Relaxed structures from a DFT study of the hcp Ru(0001) / L12 Al3Sc(111) junction

They can include metastable forms and reference structures, such as a clean host or a free molecule. Learned potentials proposed many of the starting structures, and made any amorphous part.

The stack (45 Al, 65 Ru and 15 Sc atoms), relaxed in r2SCAN under constraints:
125
Lattice="9.8802 0 0 -4.9401 8.5565 0 0 0 34" pbc="T T F"
Ru 5.7 0.219 6.5
Ru 3.04 0.878 6.5
Ru 0.38 1.536 6.5
Ru 7.6 2.194 6.5
Ru 4.94 2.852 6.5
Ru 2.28 3.51 6.5
Ru -0.38 4.169 6.5
Ru 6.84 4.827 6.5
Ru 4.18 5.485 6.5
Ru 1.52 6.143 6.5
Ru -1.14 6.801 6.5
Ru -3.8 7.459 6.5
Ru 3.42 8.118 6.5
Ru 0 0 8.616
Ru 7.22 0.658 8.616
Ru 4.56 1.316 8.616
Ru 1.9 1.975 8.616
Ru -0.76 2.633 8.616
Ru 6.46 3.291 8.616
Ru 3.8 3.949 8.616
Ru 1.14 4.607 8.616
Ru -1.52 5.266 8.616
Ru 5.7 5.924 8.616
Ru 3.04 6.582 8.616
Ru 0.38 7.24 8.616
Ru -2.28 7.898 8.616
Ru 5.716 0.211 10.726
Ru 3.035 0.865 10.729
Ru 0.383 1.532 10.733
Ru 7.613 2.197 10.729
Ru 4.939 2.852 10.719
Ru 2.264 3.5 10.726
Ru -0.382 4.175 10.749
Ru 6.839 4.846 10.726
Ru 4.17 5.495 10.729
Ru 1.515 6.138 10.749
Ru -1.133 6.8 10.748
Ru -3.805 7.458 10.732
Ru 3.421 8.123 10.733
Ru 9.88 -0.001 12.843
Ru 7.246 0.68 12.843
Ru 4.571 1.285 12.809
Ru 1.905 1.941 12.845
Ru -0.743 2.632 12.849
Ru 6.48 3.317 12.807
Ru 3.766 3.954 12.808
Ru 5.668 5.936 12.844
Ru 3.033 6.597 12.849
Ru -2.29 7.884 12.848
Ru 1.128 4.589 12.864
Ru -1.532 5.285 12.864
Ru 0.401 7.24 12.864
Ru 4.941 2.853 14.744
Ru 5.747 0.272 14.919
Ru 2.299 3.448 14.92
Ru 6.774 4.844 14.92
Ru 3.129 0.823 14.959
Ru 0.427 1.528 14.957
Ru 7.602 2.301 14.956
Ru -0.418 4.203 14.968
Ru 4.09 5.436 14.96
Ru 1.512 6.095 14.968
Ru -1.091 6.819 14.968
Ru -3.83 7.424 14.958
Ru 3.404 8.166 14.957
Al 7.304 1.194 17.095
Al 2.332 1.641 17.099
Al 0 2.852 17.074
Al -2.335 4.088 17.136
Al 2.579 4.487 17.139
Al 5.201 5.728 17.097
Al -2.465 7.144 17.076
Al 2.486 7.126 17.076
Al -0.227 8.547 17.138
Sc 0.006 0.003 17.241
Sc 4.948 2.857 17.215
Sc 0.006 5.708 17.29
Al 1.659 0.028 19.56
Al 4.101 1.449 19.562
Al 9.041 1.422 19.561
Al 6.59 2.825 19.562
Sc 1.652 2.894 19.561
Al -0.819 4.259 19.582
Al 4.153 4.293 19.561
Sc -3.252 5.69 19.56
Al 1.675 5.717 19.581
Al -0.834 7.148 19.581
Al 4.143 7.119 19.56
Sc 1.621 8.539 19.56
Sc 3.301 0.007 21.924
Al 8.245 0.001 21.943
Al 0.83 1.429 21.943
Al 5.766 1.432 21.944
Sc -1.638 2.852 21.925
Al 3.309 2.86 21.943
Al 5.774 4.274 21.943
Sc 3.308 5.708 21.925
Al -4.106 7.136 21.943
Al 0.836 4.279 21.954
Al -1.641 5.706 21.953
Al 0.833 7.138 21.954
Sc 0.012 0.003 24.321
Al 4.952 0.003 24.321
Al 2.482 1.429 24.321
Al 7.422 1.429 24.321
Al 0.012 2.855 24.321
Sc 4.952 2.855 24.321
Al -2.458 4.281 24.321
Al 2.482 4.281 24.321
Sc 0.012 5.708 24.321
Al 4.952 5.708 24.321
Al -2.458 7.134 24.321
Al 2.482 7.134 24.321
Al 1.658 0.003 26.692
Sc 6.599 0.003 26.692
Al -0.812 1.429 26.692
Al 4.128 1.429 26.692
Sc 1.658 2.855 26.692
Al 6.599 2.855 26.692
Al -0.812 4.281 26.692
Al 4.128 4.281 26.692
Sc -3.282 5.708 26.692
Al 1.658 5.708 26.692
Al -0.812 7.134 26.692
Al 4.128 7.134 26.692

The stack (45 Al, 65 Ru and 15 Sc atoms), relaxed in r2SCAN under constraints:
125
Lattice="9.8802 0 0 -4.9401 8.5565 0 0 0 34" pbc="T T F"
Ru 5.7 0.219 6.5
Ru 3.04 0.878 6.5
Ru 0.38 1.536 6.5
Ru 7.6 2.194 6.5
Ru 4.94 2.852 6.5
Ru 2.28 3.51 6.5
Ru -0.38 4.169 6.5
Ru 6.84 4.827 6.5
Ru 4.18 5.485 6.5
Ru 1.52 6.143 6.5
Ru -1.14 6.801 6.5
Ru -3.8 7.459 6.5
Ru 3.42 8.118 6.5
Ru 0 0 8.616
Ru 7.22 0.658 8.616
Ru 4.56 1.316 8.616
Ru 1.9 1.975 8.616
Ru -0.76 2.633 8.616
Ru 6.46 3.291 8.616
Ru 3.8 3.949 8.616
Ru 1.14 4.607 8.616
Ru -1.52 5.266 8.616
Ru 5.7 5.924 8.616
Ru 3.04 6.582 8.616
Ru 0.38 7.24 8.616
Ru -2.28 7.898 8.616
Ru 5.705 0.217 10.736
Ru 3.047 0.864 10.737
Ru 0.387 1.534 10.728
Ru 7.605 2.206 10.728
Ru 4.933 2.85 10.728
Ru 2.277 3.504 10.737
Ru -0.385 4.175 10.74
Ru 6.829 4.832 10.737
Ru 4.165 5.486 10.736
Ru 1.518 6.146 10.743
Ru -1.14 6.8 10.737
Ru -3.803 7.459 10.732
Ru 3.421 8.122 10.733
Ru 7.241 0.683 12.821
Ru 4.568 1.308 12.843
Ru 1.909 1.938 12.834
Ru -0.739 2.633 12.833
Ru 6.447 3.301 12.834
Ru 1.136 4.607 12.834
Ru 5.667 5.936 12.84
Ru 3.024 6.605 12.845
Ru -4.938 8.552 12.842
Ru 3.788 3.934 12.854
Ru -1.542 5.27 12.851
Ru 0.385 7.239 12.869
Ru -2.294 7.878 12.857
Ru 5.79 0.219 14.922
Ru 3.132 0.779 14.95
Ru 0.413 1.529 14.918
Ru 7.641 2.299 14.885
Ru 4.912 2.834 14.913
Ru 2.249 3.46 14.9
Ru -0.403 4.194 14.938
Ru 6.742 4.845 14.919
Ru 4.083 5.479 14.909
Ru -1.127 6.76 14.945
Ru 1.502 6.11 14.959
Ru -3.836 7.451 15.006
Ru 3.417 8.213 14.96
Al 0.031 2.893 17.044
Al 0.021 0.103 17.053
Al 7.357 1.379 17.121
Al 2.71 4.496 17.066
Al 0.069 5.76 17.07
Al 5.173 5.827 17.091
Al -2.408 7.275 17.104
Al 4.832 0.097 17.155
Sc 2.485 1.66 17.252
Sc -2.333 4.274 17.28
Sc 2.511 7.211 17.266
Al 5.038 2.968 17.362
Sc -0.769 1.52 19.543
Al 1.704 0.113 19.563
Al 6.621 0.102 19.591
Al 4.165 1.537 19.601
Al 6.64 2.939 19.618
Al 1.693 2.975 19.596
Al -0.752 4.368 19.588
Sc 4.175 4.416 19.604
Al -3.224 5.811 19.56
Al 1.702 5.8 19.57
Sc -0.777 7.213 19.573
Al 4.196 7.242 19.567
Sc 0.882 4.388 21.942
Sc -4.054 7.234 21.935
Al 3.347 0.106 21.965
Al 8.293 0.105 21.958
Al 0.88 1.532 21.957
Sc 5.817 1.526 21.955
Al -1.585 2.945 21.974
Al 3.348 2.958 21.976
Al 5.826 4.382 21.972
Al -1.588 5.806 21.963
Al 3.351 5.816 21.969
Al 0.879 7.235 21.969
Al 0.058 0.106 24.344
Al 4.998 0.106 24.344
Sc 2.528 1.532 24.344
Al 7.468 1.532 24.344
Al 0.058 2.958 24.344
Al 4.998 2.958 24.344
Sc -2.412 4.384 24.344
Al 2.528 4.384 24.344
Al 0.058 5.81 24.344
Al 4.998 5.81 24.344
Al -2.412 7.236 24.344
Sc 2.528 7.236 24.344
Al 1.705 0.106 26.715
Al 6.645 0.106 26.715
Sc -0.765 1.532 26.715
Al 4.175 1.532 26.715
Al 1.705 2.958 26.715
Al 6.645 2.958 26.715
Al -0.765 4.384 26.715
Sc 4.175 4.384 26.715
Al -3.235 5.81 26.715
Al 1.705 5.81 26.715
Sc -0.765 7.236 26.715
Al 4.175 7.236 26.715

The stack (45 Al, 65 Ru and 15 Sc atoms), relaxed in r2SCAN under constraints:
125
Lattice="9.8802 0 0 -4.9401 8.5565 0 0 0 34" pbc="T T F"
Ru 5.7 0.219 6.5
Ru 3.04 0.878 6.5
Ru 0.38 1.536 6.5
Ru 7.6 2.194 6.5
Ru 4.94 2.852 6.5
Ru 2.28 3.51 6.5
Ru -0.38 4.169 6.5
Ru 6.84 4.827 6.5
Ru 4.18 5.485 6.5
Ru 1.52 6.143 6.5
Ru -1.14 6.801 6.5
Ru -3.8 7.459 6.5
Ru 3.42 8.118 6.5
Ru 0 0 8.616
Ru 7.22 0.658 8.616
Ru 4.56 1.316 8.616
Ru 1.9 1.975 8.616
Ru -0.76 2.633 8.616
Ru 6.46 3.291 8.616
Ru 3.8 3.949 8.616
Ru 1.14 4.607 8.616
Ru -1.52 5.266 8.616
Ru 5.7 5.924 8.616
Ru 3.04 6.582 8.616
Ru 0.38 7.24 8.616
Ru -2.28 7.898 8.616
Ru 5.695 0.226 10.731
Ru 3.047 0.877 10.74
Ru 0.379 1.525 10.734
Ru 7.601 2.194 10.731
Ru 4.948 2.863 10.737
Ru 2.287 3.502 10.727
Ru -0.378 4.158 10.737
Ru 6.845 4.831 10.735
Ru 4.179 5.495 10.73
Ru 1.506 6.14 10.729
Ru -1.144 6.794 10.743
Ru -3.804 7.462 10.741
Ru 3.409 8.119 10.735
Ru 7.211 0.67 12.848
Ru 4.577 1.345 12.843
Ru 1.909 1.961 12.848
Ru -0.762 2.61 12.846
Ru 3.811 3.966 12.829
Ru 1.144 4.582 12.827
Ru 3.008 6.591 12.82
Ru 0.366 7.249 12.845
Ru -2.281 7.896 12.832
Ru 4.914 8.544 12.844
Ru 6.483 3.297 12.852
Ru -1.507 5.243 12.852
Ru 5.698 5.934 12.858
Ru 5.662 0.242 14.92
Ru 3.085 0.87 14.921
Ru 0.409 1.475 14.915
Ru 2.352 3.458 14.89
Ru -0.296 4.08 14.95
Ru 6.871 4.877 14.93
Ru 4.157 5.581 14.899
Ru 1.417 6.102 14.884
Ru -1.158 6.781 14.94
Ru -3.794 7.479 14.94
Ru 7.615 2.191 15.009
Ru 4.98 2.993 14.955
Ru 3.304 8.077 14.967
Al 6.969 0.727 17.062
Al 1.842 0.841 17.059
Al -0.557 2.305 17.071
Al 6.858 3.548 17.086
Al -2.932 6.434 17.064
Al -0.46 7.938 17.057
Al 4.5 4.902 17.205
Al 2.132 6.509 17.169
Sc 4.336 2.115 17.265
Al 1.887 3.694 17.276
Sc -0.487 5.164 17.28
Sc 4.522 7.865 17.264
Al 3.603 0.755 19.591
Al 8.551 0.774 19.561
Sc 1.121 2.185 19.58
Al 6.083 2.187 19.562
Al -1.331 3.619 19.561
Al 3.604 3.619 19.598
Sc 6.112 5.039 19.574
Al 1.159 5.06 19.607
Al -1.323 6.491 19.587
Al 3.632 6.455 19.597
Al -3.779 7.899 19.579
Sc 1.149 7.911 19.557
Sc 7.731 2.195 21.933
Sc -2.149 7.897 21.941
Al 0.319 0.766 21.963
Al 5.261 0.766 21.959
Al 2.788 2.193 21.973
Al 0.32 3.623 21.965
Al 5.261 3.615 21.962
Al -2.145 5.046 21.962
Sc 2.795 5.045 21.953
Al 0.327 6.479 21.973
Al 5.264 6.468 21.971
Al 2.795 7.898 21.958
Al 1.967 0.767 24.343
Al 6.907 0.767 24.343
Al -0.503 2.193 24.343
Sc 4.437 2.193 24.343
Al 1.967 3.619 24.343
Al 6.907 3.619 24.343
Sc -0.503 5.045 24.343
Al 4.437 5.045 24.343
Al -2.973 6.471 24.343
Al 1.967 6.471 24.343
Al -0.503 7.897 24.343
Sc 4.437 7.897 24.343
Al 3.614 0.767 26.714
Al 8.554 0.767 26.714
Sc 1.144 2.193 26.714
Al 6.084 2.193 26.714
Al -1.326 3.619 26.714
Al 3.614 3.619 26.714
Al 1.144 5.045 26.714
Sc 6.084 5.045 26.714
Al -1.326 6.471 26.714
Al 3.614 6.471 26.714
Al -3.796 7.897 26.714
Sc 1.144 7.897 26.714

One of the parted halves (65 Ru atoms), relaxed in r2SCAN with the first 26 atoms held:
65
Lattice="9.8802 0 0 -4.9401 8.5565 0 0 0 34" pbc="T T F"
Ru 5.7 0.219 6.5
Ru 3.04 0.878 6.5
Ru 0.38 1.536 6.5
Ru 7.6 2.194 6.5
Ru 4.94 2.852 6.5
Ru 2.28 3.51 6.5
Ru -0.38 4.169 6.5
Ru 6.84 4.827 6.5
Ru 4.18 5.485 6.5
Ru 1.52 6.143 6.5
Ru -1.14 6.801 6.5
Ru -3.8 7.459 6.5
Ru 3.42 8.118 6.5
Ru 0 0 8.616
Ru 7.22 0.658 8.616
Ru 4.56 1.316 8.616
Ru 1.9 1.975 8.616
Ru -0.76 2.633 8.616
Ru 6.46 3.291 8.616
Ru 3.8 3.949 8.616
Ru 1.14 4.607 8.616
Ru -1.52 5.266 8.616
Ru 5.7 5.924 8.616
Ru 3.04 6.582 8.616
Ru 0.38 7.24 8.616
Ru -2.28 7.898 8.616
Ru 5.697 0.22 10.732
Ru 3.037 0.877 10.732
Ru 0.377 1.536 10.733
Ru 7.597 2.194 10.732
Ru 4.937 2.852 10.732
Ru 2.277 3.511 10.732
Ru -0.383 4.168 10.732
Ru 6.837 4.827 10.732
Ru 4.177 5.485 10.732
Ru 1.517 6.143 10.733
Ru -1.143 6.801 10.732
Ru -3.803 7.46 10.733
Ru 3.417 8.118 10.732
Ru -0.001 0 12.866
Ru 7.22 0.659 12.868
Ru 4.559 1.317 12.866
Ru 1.899 1.975 12.867
Ru -0.761 2.633 12.866
Ru 6.459 3.292 12.866
Ru 3.8 3.95 12.867
Ru 1.139 4.608 12.866
Ru -1.521 5.266 12.867
Ru 5.699 5.924 12.867
Ru 3.039 6.582 12.867
Ru 0.379 7.241 12.866
Ru -2.281 7.899 12.867
Ru 5.7 0.221 14.896
Ru 3.036 0.881 14.895
Ru 0.378 1.536 14.896
Ru 7.598 2.197 14.896
Ru 4.94 2.852 14.896
Ru 2.28 3.513 14.895
Ru -0.381 4.169 14.895
Ru 6.838 4.83 14.895
Ru 4.178 5.486 14.895
Ru 1.517 6.146 14.896
Ru -1.142 6.801 14.895
Ru -3.8 7.462 14.896
Ru 3.418 8.119 14.895

One of the parted halves (45 Al and 15 Sc atoms), relaxed in r2SCAN with the first 24 atoms held:
60
Lattice="9.8802 0 0 -4.9401 8.5565 0 0 0 34" pbc="T T F"
Sc 0.012 0.003 24.321
Al 4.952 0.003 24.321
Al 2.482 1.429 24.321
Al 7.422 1.429 24.321
Al 0.012 2.855 24.321
Sc 4.952 2.855 24.321
Al -2.458 4.281 24.321
Al 2.482 4.281 24.321
Sc 0.012 5.708 24.321
Al 4.952 5.708 24.321
Al -2.458 7.134 24.321
Al 2.482 7.134 24.321
Al 1.658 0.003 26.692
Sc 6.599 0.003 26.692
Al -0.812 1.429 26.692
Al 4.128 1.429 26.692
Sc 1.658 2.855 26.692
Al 6.599 2.855 26.692
Al -0.812 4.281 26.692
Al 4.128 4.281 26.692
Sc -3.282 5.708 26.692
Al 1.658 5.708 26.692
Al -0.812 7.134 26.692
Al 4.128 7.134 26.692
Al 4.933 0.004 17.063
Al 2.5 1.409 17.063
Al 7.44 1.452 17.067
Al -0.008 2.857 17.07
Al -2.441 4.262 17.063
Al 2.498 4.302 17.064
Al 4.932 5.709 17.062
Al 2.5 7.114 17.067
Al -2.44 7.155 17.068
Sc 0.018 0.005 17.238
Sc 4.957 2.856 17.238
Sc 0.017 5.708 17.24
Al 1.684 0.003 19.531
Al -0.82 1.448 19.532
Al 4.12 1.41 19.53
Al 6.624 2.856 19.531
Al -0.821 4.262 19.531
Al 4.119 4.301 19.53
Al 1.683 5.707 19.531
Al 4.119 7.115 19.53
Al -0.82 7.153 19.531
Sc 6.6 0.003 19.592
Sc 1.661 2.855 19.593
Sc -3.281 5.708 19.592
Sc 3.307 0.004 21.928
Al 8.251 0.003 21.941
Al 0.834 1.426 21.942
Al 5.774 1.433 21.942
Sc -1.633 2.855 21.928
Al 3.311 2.856 21.941
Al 0.834 4.285 21.942
Al 5.774 4.278 21.942
Al -1.629 5.708 21.942
Sc 3.307 5.707 21.927
Al -4.106 7.137 21.942
Al 0.834 7.13 21.942
